Relaxed surfaces of Ti8C4O3 (R-3m)

Miller indices refer to the conventional cell with roughly a = 6.1 Å, c = 14.8 Å. A slab's termination, or an adsorbate's site, needn't be the most stable one. Unless it was free, the lattice is the bulk crystal's, which may come from another functional.

A (01-12) slab with C2Ti4O2 beyond the crystal's formula (C10O8Ti20), relaxed in r2SCAN:
38
Lattice="6.0767 0 0 0 6.077 0 0 0 23.4514" pbc="T T F"
C 1.515 1.537 7.35
C 4.562 1.537 7.35
O 1.507 4.545 7.391
O 4.569 4.545 7.391
Ti 0 0.071 7.538
Ti 3.038 0.084 7.552
Ti 0 2.926 7.572
Ti 3.038 2.979 7.572
C 0 0.003 9.581
C 3.038 0 9.583
Ti 1.512 1.466 9.564
Ti 4.564 1.466 9.564
O 0 3.031 9.611
Ti 1.509 4.624 9.587
Ti 4.568 4.624 9.587
Ti 0 6.026 11.647
Ti 3.038 5.974 11.624
O 1.519 1.52 11.726
O 4.558 1.52 11.726
C 1.519 4.558 11.726
C 4.558 4.558 11.726
Ti 0 3.142 11.827
Ti 3.038 3.091 11.804
O 3.038 0.009 13.841
Ti 1.526 1.573 13.888
Ti 4.551 1.573 13.888
C 0 3.04 13.868
C 3.038 3.037 13.871
Ti 1.53 4.492 13.865
Ti 4.547 4.492 13.865
Ti 0 0.06 15.88
Ti 3.038 0.114 15.88
Ti 0 2.955 15.9
Ti 3.038 2.968 15.913
C 1.524 1.502 16.101
C 4.553 1.502 16.101
O 1.531 4.572 16.06
O 4.546 4.572 16.06

A (01-12) slab with C2Ti8O4 beyond the crystal's formula (C18O16Ti40), relaxed in r2SCAN:
74
Lattice="8.594 0 0 0.0005 8.594 0 0 0 23.4514" pbc="T T F"
C 0.034 2.139 7.309
C 6.455 4.321 7.312
O 0.032 6.498 7.332
C 4.292 6.485 7.324
O 4.255 2.118 7.355
O 2.155 4.306 7.357
O 6.454 8.589 7.395
Ti 6.51 2.236 7.526
Ti 4.373 4.358 7.515
Ti 8.507 0.054 7.551
Ti 2.077 2.239 7.625
Ti 8.544 4.259 7.55
Ti 2.186 6.364 7.568
Ti 6.373 6.369 7.563
Ti 4.363 8.574 7.627
Ti 8.575 2.108 9.544
Ti 4.263 6.415 9.544
Ti 6.486 0.036 9.594
C 8.589 0.004 9.576
Ti 4.318 2.193 9.578
C 6.442 2.155 9.576
Ti 2.192 4.323 9.593
C 4.303 4.3 9.573
Ti 6.409 4.269 9.551
O 6.437 6.435 9.624
Ti 0.041 6.503 9.576
C 2.147 6.454 9.579
Ti 2.12 8.582 9.58
O 2.129 2.144 9.669
Ti 6.367 2.078 11.621
Ti 4.27 4.264 11.637
Ti 2.074 6.376 11.611
Ti 8.562 8.562 11.63
O 0 2.149 11.726
C 4.297 2.149 11.726
C 2.153 4.3 11.73
O 6.456 4.301 11.719
C 0.001 6.446 11.726
O 4.298 6.446 11.726
O 2.139 8.591 11.732
C 6.442 8.592 11.722
Ti 4.325 0.034 11.814
Ti 2.228 2.22 11.831
Ti 0.033 4.33 11.822
Ti 6.521 6.515 11.84
O 6.466 2.153 13.782
O 2.158 6.457 13.827
Ti 2.186 0.029 13.901
C 2.153 2.143 13.875
Ti 4.277 2.104 13.873
Ti 0.02 2.189 13.907
C 0.006 4.294 13.876
Ti 2.109 4.262 13.857
Ti 6.476 4.309 13.872
C 6.448 6.437 13.873
Ti 8.555 6.388 13.876
Ti 4.333 6.477 13.908
C 4.292 8.591 13.878
Ti 6.404 8.569 13.859
Ti 6.517 2.059 15.826
Ti 4.232 4.318 15.825
Ti 0.05 0.039 15.901
Ti 2.084 2.061 15.925
Ti 0.088 4.244 15.9
Ti 2.222 6.522 15.889
Ti 6.41 6.528 15.884
Ti 4.223 8.534 15.937
O 4.34 2.18 16.096
C 8.561 2.159 16.142
O 2.141 4.302 16.056
C 4.303 6.407 16.127
O 8.563 6.394 16.119
C 2.14 8.571 16.139
O 6.44 8.586 16.094

A (01-12) slab with C4Ti8O2 beyond the crystal's formula (C20O14Ti40), relaxed in r2SCAN:
74
Lattice="8.594 0 0 0.0005 8.594 0 0 0 23.4514" pbc="T T F"
C 2.181 0.034 7.387
O 6.447 0.014 7.388
C 0.031 2.178 7.37
O 4.292 2.181 7.419
O 2.172 4.296 7.431
C 6.471 4.33 7.391
O 0.02 6.447 7.399
C 4.325 6.475 7.394
Ti 0.042 0.046 7.557
Ti 2.069 2.074 7.569
Ti 6.507 2.235 7.562
Ti 8.532 4.307 7.622
Ti 4.387 4.388 7.566
Ti 2.236 6.511 7.572
Ti 4.315 8.537 7.623
Ti 6.424 6.427 7.656
C 0.012 0.014 9.589
Ti 6.512 0.076 9.575
Ti 8.574 2.106 9.578
O 2.154 2.165 9.595
Ti 4.338 2.229 9.592
C 6.454 2.162 9.588
Ti 2.227 4.333 9.61
C 4.31 4.311 9.607
Ti 6.415 4.257 9.611
Ti 4.253 6.417 9.612
Ti 0.087 6.51 9.586
C 2.165 6.456 9.596
Ti 2.101 8.588 9.593
Ti 6.37 2.074 11.644
O 2.138 0.018 11.725
O 0 2.149 11.726
C 4.297 2.149 11.726
C 2.156 4.307 11.747
Ti 4.262 4.272 11.679
O 6.457 4.28 11.726
C 0.001 6.446 11.726
Ti 2.103 6.403 11.661
O 4.298 6.446 11.726
Ti 8.544 8.533 11.654
C 6.44 8.585 11.704
Ti 4.333 0.026 11.772
Ti 2.225 2.224 11.808
Ti 0.051 4.359 11.797
Ti 6.492 6.489 11.79
Ti 2.179 0.041 13.841
Ti 4.343 6.475 13.839
C 4.285 8.581 13.845
Ti 6.368 8.559 13.841
C 2.141 2.135 13.863
Ti 4.257 2.069 13.859
O 6.441 2.133 13.856
Ti 0.021 2.191 13.873
Ti 2.083 4.222 13.876
Ti 6.494 4.304 13.859
C 8.583 4.283 13.862
C 6.431 6.435 13.855
Ti 8.509 6.381 13.866
Ti 4.28 4.354 15.829
Ti 2.171 6.465 15.796
Ti 0.063 8.585 15.83
Ti 2.088 2.063 15.889
Ti 6.526 2.224 15.882
Ti 8.553 4.252 15.894
Ti 6.36 6.38 15.879
Ti 4.209 8.504 15.885
O 6.423 0.002 16.02
O 4.303 2.117 16.033
C 8.564 2.12 16.081
O 2.148 4.284 16.063
C 6.414 4.263 16.065
C 4.27 6.417 16.057
O 8.576 6.445 16.052
C 2.124 8.561 16.06
